Relaxed surfaces of Ti2Al3 (P4/m)

Miller indices refer to the conventional cell with roughly a = 6.3 Å, c = 4.0 Å. A slab's termination, or an adsorbate's site, needn't be the most stable one. Unless it was free, the lattice is the bulk crystal's, which may come from another functional.

A (121) slab (30 Al and 20 Ti atoms), relaxed in r2SCAN:
50
Lattice="7.4616 0 0 -3.1347 9.2402 0 0 0 24.1143" pbc="T T F"
Al 0.064 0.032 7.313
Al 2.698 0.927 7.339
Al 0.57 2.774 7.323
Al 5.885 4.585 7.361
Al 3.739 6.433 7.394
Al 1.568 8.283 7.424
Ti 5.408 1.795 7.524
Ti 1.087 5.593 7.467
Ti 3.22 3.657 7.618
Ti -1.09 7.376 7.576
Al 2.146 2.443 9.744
Al 4.885 3.389 9.737
Ti 0.148 4.26 9.729
Al 2.711 5.308 9.722
Ti 3.277 8.114 9.655
Ti 4.197 0.691 9.784
Al 6.93 1.562 9.754
Ti 5.359 6.103 9.842
Al 0.596 7.099 9.768
Al -1.53 8.922 9.758
Ti 1.105 1.334 11.965
Al -0.42 5.872 12.037
Ti 2.315 6.754 12.024
Al -2.587 7.782 12.012
Al 5.894 0.342 12.057
Al 3.779 2.142 12.102
Ti 6.339 3.17 12.091
Al 1.612 4.052 12.077
Al 4.327 4.962 12.057
Ti 0.087 8.59 12.149
Al 0.596 2.825 14.346
Ti 3.295 3.821 14.273
Ti -3.004 9.232 14.33
Al 2.722 1.002 14.356
Al -1.519 4.616 14.392
Ti 1.044 5.664 14.385
Al 3.768 6.534 14.377
Al -0.954 7.48 14.371
Al 1.724 8.362 14.36
Ti 5.377 1.81 14.459
Ti 2.282 2.547 16.539
Ti -2.028 6.267 16.496
Ti 0.105 4.331 16.647
Ti 3.246 8.129 16.591
Al -0.375 1.64 16.69
Al 4.915 3.49 16.72
Al 4.263 0.652 16.801
Al 2.769 5.338 16.753
Al 0.622 7.15 16.792
Al -1.505 8.997 16.775

A (310) slab (36 Al and 24 Ti atoms), relaxed in r2SCAN:
60
Lattice="4.0178 0 0 0 19.8828 0 0 0 24.8742" pbc="T T F"
Al 2.009 1.961 7.398
Al 0 7.975 7.418
Ti 0 15.882 7.387
Al 2.009 5.967 7.497
Al 2.009 10 7.466
Ti 0 11.995 7.458
Al 2.009 13.925 7.463
Al 2.009 17.863 7.475
Ti 0 3.973 7.55
Ti 0 19.833 7.608
Al 2.009 15.882 9.344
Al 0 1.983 9.404
Al 2.009 4.049 9.411
Ti 0 6.103 9.433
Ti 0 9.886 9.36
Al 2.009 11.934 9.419
Al 2.009 19.821 9.439
Al 2.009 7.981 9.482
Ti 0 13.972 9.513
Ti 0 17.772 9.514
Ti 0 3.906 11.314
Ti 0 0.13 11.385
Al 2.009 9.936 11.399
Al 2.009 13.863 11.44
Al 0 15.883 11.423
Al 2.009 17.949 11.426
Al 2.009 2.003 11.486
Al 2.009 5.962 11.454
Ti 0 11.82 11.487
Ti 0 8.019 11.581
Ti 0 17.828 13.293
Al 2.009 0.002 13.42
Al 2.009 3.962 13.388
Al 2.009 7.899 13.448
Al 2.009 11.984 13.434
Ti 0 14.027 13.387
Ti 0 5.835 13.489
Al 0 9.964 13.451
Al 2.009 15.912 13.475
Ti 0 2.059 13.56
Al 2.009 6.026 15.435
Ti 0 8.076 15.36
Ti 0 11.876 15.361
Al 2.009 17.867 15.392
Ti 0 19.745 15.442
Al 2.009 1.916 15.463
Al 0 3.982 15.47
Al 2.009 9.966 15.53
Al 2.009 13.914 15.456
Ti 0 15.962 15.514
Ti 0 1.992 17.324
Ti 0 6.015 17.266
Al 2.009 7.985 17.4
Al 2.009 11.922 17.411
Ti 0 13.853 17.416
Al 2.009 15.848 17.408
Al 2.009 19.88 17.378
Al 2.009 4.004 17.477
Ti 0 9.966 17.488
Al 0 17.873 17.456

A (001) slab (18 Al and 12 Ti atoms), relaxed in r2SCAN with the first 10 atoms held:
30
Lattice="6.2875 0 0 0 6.2875 0 0 0 24.7445" pbc="T T F"
Al 0 0 11.368
Ti 3.901 1.241 11.368
Ti 1.241 2.387 11.368
Ti 5.046 3.901 11.368
Ti 2.387 5.046 11.368
Al 1.948 0.638 13.377
Al 5.65 1.948 13.377
Al 3.144 3.144 13.377
Al 0.638 4.34 13.377
Al 4.34 5.65 13.377
Al 0 0 7.262
Ti 3.846 1.257 7.454
Ti 1.257 2.441 7.454
Ti 5.031 3.846 7.454
Ti 2.441 5.031 7.454
Al 1.932 0.629 9.353
Al 5.659 1.932 9.353
Al 3.144 3.144 9.359
Al 0.629 4.355 9.353
Al 4.355 5.659 9.353
Al 0 0 15.353
Ti 3.881 1.223 15.413
Ti 1.223 2.406 15.413
Ti 5.064 3.881 15.413
Ti 2.406 5.064 15.413
Al 3.144 3.144 17.197
Al 1.862 0.622 17.341
Al 5.665 1.862 17.341
Al 0.622 4.425 17.341
Al 4.425 5.665 17.341

A (210) slab (48 Al and 32 Ti atoms), relaxed in r2SCAN:
80
Lattice="4.0178 0 0 0 28.1185 0 0 0 25.9474" pbc="T T F"
Al 0 27.996 7.415
Al 2.009 11.905 7.694
Al 2.009 26.07 7.727
Ti 0 24.168 8.015
Ti 0 10.043 8.052
Al 2.009 22.151 8.147
Al 2.009 8.091 8.17
Ti 0 6.162 8.649
Ti 0 20.222 8.633
Al 2.009 4.233 8.763
Al 2.009 18.272 8.766
Ti 0 2.243 8.858
Ti 0 16.325 8.96
Al 2.009 0.322 9.273
Al 2.009 14.393 9.261
Ti 0 12.474 9.51
Ti 0 26.48 9.645
Al 2.009 10.422 9.88
Al 2.009 24.48 9.865
Al 0 22.465 10.135
Al 0 8.393 10.174
Al 2.009 6.388 10.483
Al 2.009 20.46 10.463
Ti 0 4.373 10.804
Ti 0 18.449 10.819
Al 2.009 2.502 10.875
Al 2.009 16.577 10.904
Ti 0 0.664 11.333
Ti 0 14.733 11.307
Al 2.009 12.668 11.512
Al 2.009 26.715 11.571
Ti 0 10.608 11.733
Ti 0 24.639 11.751
Al 2.009 8.721 12.197
Al 2.009 22.781 12.18
Ti 0 6.842 12.388
Ti 0 20.921 12.373
Al 2.009 4.821 12.709
Al 2.009 18.887 12.707
Al 0 2.81 12.969
Al 0 16.873 12.978
Al 2.009 0.796 13.24
Al 2.009 14.862 13.239
Ti 0 12.841 13.559
Ti 0 26.881 13.574
Al 2.009 10.962 13.75
Al 2.009 25.02 13.767
Ti 0 9.075 14.215
Ti 0 23.162 14.196
Al 2.009 7.015 14.435
Al 2.009 21.087 14.377
Ti 0 4.95 14.64
Ti 0 19.019 14.615
Al 2.009 3.106 15.044
Ti 0 1.234 15.128
Ti 0 15.31 15.143
Al 2.009 17.181 15.073
Al 2.009 13.295 15.464
Al 2.009 27.342 15.484
Al 0 11.29 15.774
Al 0 25.336 15.812
Al 2.009 9.261 16.068
Al 2.009 23.321 16.082
Ti 0 21.322 16.302
Ti 0 7.208 16.437
Al 2.009 5.29 16.687
Al 2.009 19.361 16.674
Ti 0 3.358 16.987
Ti 0 17.44 17.089
Al 2.009 1.411 17.181
Al 2.009 15.45 17.185
Ti 0 13.521 17.299
Ti 0 27.579 17.314
Al 2.009 11.592 17.777
Al 2.009 25.65 17.8
Ti 0 9.64 17.896
Ti 0 23.634 17.932
Al 2.009 21.732 18.22
Al 2.009 7.777 18.254
Al 0 19.805 18.532

A (131) slab (36 Al and 24 Ti atoms), relaxed in r2SCAN with the first 22 atoms held:
60
Lattice="7.4616 0 0 -0.9713 11.9454 0 0 0 25.1887" pbc="T T F"
Al -0.412 6.641 10.711
Al 4.327 5.757 10.914
Al 1.604 4.874 11.117
Ti 6.338 4.011 11.293
Ti 1.117 2.191 11.513
Al 3.783 3.001 11.498
Al 5.894 1.224 11.805
Ti 3.21 0.257 12.097
Al -0.427 11.392 12.112
Ti 4.479 10.382 12.317
Al 1.752 9.519 12.493
Al 6.49 8.636 12.696
Al 3.767 7.753 12.899
Ti 1.04 6.89 13.075
Ti 3.281 5.069 13.295
Al 5.946 5.879 13.28
Al 0.596 4.103 13.587
Al 2.708 2.326 13.894
Ti 5.373 3.136 13.879
Ti 0.152 1.315 14.099
Al 4.886 0.453 14.275
Al 1.192 11.515 14.478
Al 6.487 11.833 7.455
Al 3.762 10.941 7.623
Ti 1.123 10.154 7.809
Al 5.888 9.166 7.873
Ti 3.205 8.341 8.056
Al 0.558 7.38 8.159
Al 2.721 5.582 8.48
Ti 5.363 6.515 8.597
Al 4.855 3.792 8.848
Ti 0.113 4.671 8.851
Al 2.201 2.911 8.973
Al 6.918 2.005 9.264
Ti 4.205 1.1 9.514
Al 1.638 0.173 9.656
Ti 5.425 11.275 9.838
Al 2.741 10.293 10.052
Al 4.853 8.526 10.341
Ti 0.046 9.331 10.299
Ti 2.299 7.508 10.551
Al 5.944 10.625 14.667
Ti 3.22 9.766 14.853
Al 0.67 8.744 15.042
Ti 5.468 7.947 15.093
Al 2.771 6.976 15.324
Al 4.85 5.154 15.746
Ti 0.056 6.016 15.655
Ti 2.275 4.217 15.842
Al 7.076 3.344 16.121
Al 4.276 2.415 16.413
Ti 6.376 0.66 16.523
Al 1.635 1.535 16.551
Ti 0.152 10.762 16.79
Al 2.797 11.685 16.911
Al 4.958 9.918 17.232
Ti 2.32 8.883 17.325
Ti 4.457 7.182 17.506
Al -0.333 8.113 17.463
Al 1.835 6.263 17.74

A (210) slab (24 Al and 16 Ti atoms), relaxed in r2SCAN with the first 15 atoms held:
40
Lattice="4.0178 0 0 0 14.0592 0 0 0 25.6468" pbc="T T F"
Ti 0 4.392 10.796
Al 2.009 2.511 10.946
Ti 0 0.634 11.394
Al 2.009 12.653 11.568
Ti 0 10.613 11.742
Al 2.009 8.736 12.189
Ti 0 6.856 12.34
Al 2.009 4.839 12.673
Al 0 2.812 12.974
Al 2.009 0.784 13.274
Ti 0 12.827 13.608
Al 2.009 10.947 13.758
Ti 0 9.07 14.206
Al 2.009 7.03 14.38
Ti 0 4.99 14.553
Al 0 13.965 7.429
Al 2.009 12.039 7.729
Ti 0 10.132 8.007
Al 2.009 8.117 8.135
Ti 0 6.175 8.616
Al 2.009 4.223 8.769
Ti 0 2.246 8.892
Al 2.009 0.34 9.307
Ti 0 12.441 9.642
Al 2.009 10.437 9.857
Al 0 8.425 10.126
Al 2.009 6.415 10.441
Al 2.009 3.13 15.021
Ti 0 1.249 15.136
Al 2.009 13.291 15.499
Al 0 11.279 15.798
Al 2.009 9.255 16.064
Ti 0 7.209 16.404
Al 2.009 5.308 16.635
Ti 0 3.399 16.958
Al 2.009 1.443 17.172
Ti 0 13.534 17.31
Al 2.009 11.59 17.798
Ti 0 9.624 17.9
Al 2.009 7.756 18.235

A (131) slab (36 Al and 24 Ti atoms), relaxed in r2SCAN with the first 23 atoms held:
60
Lattice="7.4616 0 0 -0.9713 11.9454 0 0 0 25.1004" pbc="T T F"
Ti 3.281 5.069 10.622
Al 5.946 5.879 10.607
Al 0.596 4.103 10.914
Al 2.708 2.326 11.221
Ti 5.373 3.136 11.206
Ti 0.152 1.315 11.426
Al 4.886 0.453 11.602
Al 1.192 11.515 11.805
Al 5.931 10.631 12.008
Ti 3.204 9.768 12.184
Ti 5.444 7.948 12.404
Al 0.648 8.758 12.389
Al 2.76 6.981 12.696
Al 4.871 5.204 13.003
Ti 0.075 6.014 12.988
Ti 2.316 4.194 13.208
Al 7.05 3.331 13.384
Al 4.327 2.448 13.587
Al 1.604 1.565 13.79
Ti 6.338 0.702 13.966
Ti 0.146 10.827 14.186
Al 2.811 11.637 14.171
Al 4.923 9.86 14.478
Al 2.73 10.194 7.489
Al 4.903 8.409 7.643
Ti 0.135 9.317 7.747
Al -0.437 6.648 7.949
Ti 2.272 7.537 7.981
Al 4.393 5.75 8.108
Al 1.583 4.817 8.389
Al 3.75 2.982 8.743
Ti 6.382 3.965 8.728
Ti 1.089 2.201 8.934
Al 5.877 1.214 9.032
Ti 3.227 0.247 9.412
Al -0.387 11.396 9.402
Ti 4.484 10.377 9.634
Al 1.754 9.51 9.887
Al 6.475 8.601 10.02
Al 3.795 7.741 10.217
Ti 1.055 6.874 10.399
Ti 2.247 8.898 14.748
Al -0.411 8.075 14.818
Ti 4.456 7.079 14.982
Al 1.73 6.225 15.165
Al 6.503 5.352 15.347
Al 3.747 4.42 15.592
Ti 1.048 3.607 15.761
Ti 3.292 1.716 15.956
Al 5.929 2.567 15.991
Al 0.618 0.816 16.331
Ti 4.42 11.768 16.447
Ti 6.594 10.001 16.669
Al 1.76 10.979 16.666
Al 3.934 9.142 16.991
Al 1.137 8.252 17.284
Ti 3.229 6.454 17.375
Al 5.937 7.306 17.422
Ti 5.475 4.666 17.625
Al 0.597 5.592 17.724

A (111) slab (48 Al and 32 Ti atoms), relaxed in r2SCAN:
80
Lattice="7.4616 0 0 3.1347 14.2821 0 0 0 26.6236" pbc="T T F"
Al 7.383 0.118 7.445
Al 5.761 2.356 7.696
Al 3.601 9.462 7.767
Ti 4.31 4.7 8.023
Ti 9.646 11.869 7.995
Al 7.874 14.094 8.149
Al 2.535 6.935 8.216
Ti 3.235 2.128 8.686
Al 1.572 4.4 8.743
Ti 8.566 9.245 8.697
Al 6.914 11.524 8.736
Ti 5.15 13.769 9.088
Ti 7.299 6.619 9.157
Al 5.856 8.996 9.327
Al 0.525 1.877 9.366
Ti 6.279 4.073 9.827
Ti 4.188 11.182 9.807
Al 4.724 6.452 10.007
Al 10.05 13.568 10.06
Al 5.32 1.596 10.326
Al 3.16 8.736 10.365
Al 3.649 3.974 10.606
Al 8.982 11.122 10.603
Ti 2.065 6.331 10.891
Ti 7.384 13.463 10.881
Al 2.566 1.347 11.196
Al 7.869 8.494 11.212
Ti 1.097 3.681 11.54
Ti 6.425 10.832 11.546
Al 6.859 5.977 11.843
Al 4.707 13.124 11.818
Ti 5.169 8.244 12.048
Ti 7.316 1.11 12.065
Al 3.697 10.594 12.448
Al 5.838 3.447 12.456
Ti 4.178 5.624 12.746
Ti 9.482 12.774 12.766
Al 4.75 0.855 13.054
Al 2.596 8 13.055
Al 3.122 3.207 13.305
Al 8.445 10.355 13.318
Al 1.51 5.561 13.568
Al 6.817 12.707 13.57
Ti 2.086 0.787 13.857
Ti 7.39 7.938 13.877
Al 7.87 2.968 14.176
Al 5.729 10.114 14.168
Ti 6.399 5.318 14.576
Ti 4.251 12.452 14.558
Al 6.861 0.438 14.806
Al 4.708 7.585 14.781
Ti 5.143 2.73 15.077
Ti 3.009 9.88 15.083
Al 3.699 5.068 15.412
Al 9.001 12.215 15.427
Ti 4.183 0.099 15.743
Ti 2.041 7.231 15.733
Al 2.585 2.439 16.021
Al 7.919 9.588 16.018
Al 8.408 4.825 16.258
Al 6.247 11.965 16.298
Al 6.844 7.109 16.617
Al 4.652 14.276 16.564
Ti 7.38 2.379 16.816
Ti 5.289 9.488 16.797
Al 5.711 4.565 17.297
Al 3.581 11.685 17.257
Ti 4.268 6.943 17.467
Ti 9.552 14.075 17.536
Al 4.654 2.037 17.888
Ti 3.002 4.317 17.927
Al 2.534 9.161 17.881
Ti 8.332 11.434 17.938
Al 1.571 6.627 18.408
Al 6.828 13.749 18.474
Ti 1.922 1.692 18.629
Ti 7.257 8.862 18.601
Al 7.967 4.099 18.857
Al 5.806 11.205 18.927
Al 4.185 13.444 19.179

A (102) slab (36 Al and 24 Ti atoms), relaxed in r2SCAN with the first 22 atoms held:
60
Lattice="6.2875 0 0 0 13.2012 0 0 0 26.0479" pbc="T T F"
Ti 1.241 4.719 11.044
Al 5.65 10.902 11.177
Ti 3.901 3.628 11.392
Al 1.948 9.654 11.576
Al 0 2.446 11.77
Al 4.34 8.439 11.964
Ti 2.387 1.263 12.148
Al 0.638 7.191 12.363
Ti 5.046 0.172 12.496
Al 3.144 6.052 12.727
Ti 1.241 11.931 12.957
Al 5.65 4.912 13.091
Ti 3.901 10.84 13.306
Al 1.948 3.665 13.489
Al 0 9.658 13.684
Al 4.34 2.449 13.878
Ti 2.387 8.475 14.061
Al 0.638 1.202 14.276
Ti 5.046 7.384 14.41
Al 3.144 0.062 14.64
Ti 1.241 5.942 14.871
Al 5.65 12.124 15.004
Al 5.752 9.632 7.5
Ti 3.798 2.201 7.721
Al 0.117 1.381 7.909
Al 1.868 8.505 7.899
Al 4.472 7.3 8.212
Ti 2.42 0.058 8.469
Al 0.646 6.102 8.577
Ti 5.081 12.239 8.677
Al 3.172 4.767 8.873
Al 5.659 3.662 9.203
Ti 1.224 10.774 9.197
Ti 3.908 9.658 9.459
Al 1.913 2.467 9.652
Al 0.019 8.44 9.938
Al 4.359 1.233 10.096
Ti 2.448 7.213 10.216
Al 0.618 0.029 10.448
Ti 5.056 6.128 10.588
Al 3.164 12.039 10.815
Ti 3.912 4.837 15.2
Al 1.924 10.879 15.395
Al 0 3.669 15.613
Al 4.35 9.669 15.756
Ti 2.407 2.529 15.93
Al 0.6 8.413 16.166
Ti 5.02 1.35 16.334
Al 3.157 7.246 16.507
Ti 1.259 13.16 16.797
Al 5.665 6.088 17.032
Ti 3.872 12.032 17.09
Al 1.914 4.858 17.363
Al 6.265 10.849 17.536
Al 4.406 3.636 17.638
Ti 2.404 9.633 17.738
Al 0.625 2.386 18.007
Ti 4.94 8.539 18.109
Al 3.084 1.221 18.291
Ti 1.397 7.304 18.534

A (111) slab (24 Al and 16 Ti atoms), relaxed in r2SCAN with the first 14 atoms held:
40
Lattice="7.4616 0 0 2.1634 7.141 0 0 0 26.359" pbc="T T F"
Al 6.917 2.856 11.2
Ti 4.252 2.146 11.592
Al 1.567 1.163 11.821
Ti 6.344 0.18 12.051
Al 5.842 6.611 12.442
Ti 3.287 5.633 12.769
Al 8.021 4.798 13.047
Al 5.298 3.931 13.312
Al 2.575 3.064 13.576
Ti 7.309 2.228 13.855
Al 4.754 1.251 14.181
Ti 2.089 0.541 14.572
Al 9.029 6.699 14.802
Ti 6.344 5.716 15.032
Al 9.513 7.085 7.449
Al 6.89 6.215 7.709
Ti 4.22 5.51 8.005
Al 1.557 4.487 8.15
Al 3.721 2.8 8.742
Ti 6.377 3.716 8.683
Ti 1.065 1.78 9.098
Al 5.821 1.055 9.36
Ti 3.239 0.1 9.831
Al 2.685 6.402 10.058
Al 7.473 5.56 10.321
Al 4.717 4.667 10.604
Ti 2.01 3.826 10.889
Al 3.691 5.017 15.42
Ti 8.597 4.041 15.731
Al 5.888 3.199 16.012
Al 3.128 2.313 16.269
Al 0.48 1.458 16.607
Ti 5.188 0.65 16.814
Al 4.763 6.8 17.295
Ti 2.057 6.085 17.478
Ti 4.226 4.13 17.93
Al 6.885 5.068 17.857
Al 1.581 3.42 18.412
Ti 6.415 2.369 18.602
Al 3.712 1.678 18.868

A (221) slab (36 Al and 24 Ti atoms), relaxed in r2SCAN with the first 23 atoms held:
60
Lattice="8.8918 0 0 4.4459 9.1835 0 0 0 26.1067" pbc="T T F"
Al 3.52 2.236 10.895
Ti 10.772 4.487 10.976
Al 8.892 6.637 11.24
Ti 7.012 8.786 11.504
Al 0.926 1.854 11.586
Ti 8.082 3.968 11.913
Al 6.274 6.188 12.051
Al 4.446 8.394 12.213
Al 7.064 1.417 12.375
Ti 5.256 3.637 12.513
Al 3.52 5.751 12.84
Ti 10.772 8.002 12.921
Al 4.446 0.969 13.185
Ti 2.566 3.119 13.449
Al 9.818 5.369 13.531
Ti 8.082 7.484 13.858
Al 1.828 0.52 13.996
Al 8.892 2.726 14.158
Al 7.064 4.933 14.32
Ti 5.256 7.152 14.458
Al 7.966 0.084 14.785
Ti 6.326 2.334 14.867
Al 4.446 4.484 15.13
Al 4.355 8.771 7.508
Al 5.339 3.894 7.716
Ti 7.126 1.789 7.789
Ti 3.572 6.109 8.078
Al 10.663 8.337 8.092
Al 4.424 1.374 8.2
Al 2.654 3.562 8.378
Ti 9.736 5.783 8.713
Al 7.974 7.868 8.872
Ti 1.831 0.977 9.071
Al 8.914 3.137 9.302
Ti 7.053 5.226 9.544
Al 5.378 7.499 9.626
Ti 8.056 0.477 10.01
Al 6.237 2.674 10.117
Al 4.467 4.854 10.247
Al 11.495 7.097 10.43
Ti 5.237 0.118 10.612
Ti 11.448 6.637 15.41
Al 9.804 8.878 15.51
Ti 3.641 1.817 15.764
Al 10.729 4.019 15.927
Al 8.863 6.261 16.12
Al 7.094 8.437 16.247
Ti 0.842 1.474 16.386
Al 7.965 3.599 16.746
Ti 6.283 5.88 16.828
Al 4.418 8.001 17.099
Ti 7.032 0.958 17.266
Al 5.351 3.246 17.474
Ti 3.566 5.321 17.669
Al 10.671 7.555 17.992
Al 4.482 0.564 18.178
Ti 9.772 4.994 18.246
Al 2.654 2.768 18.27
Ti 1.818 0.156 18.571
Al 7.983 7.212 18.647
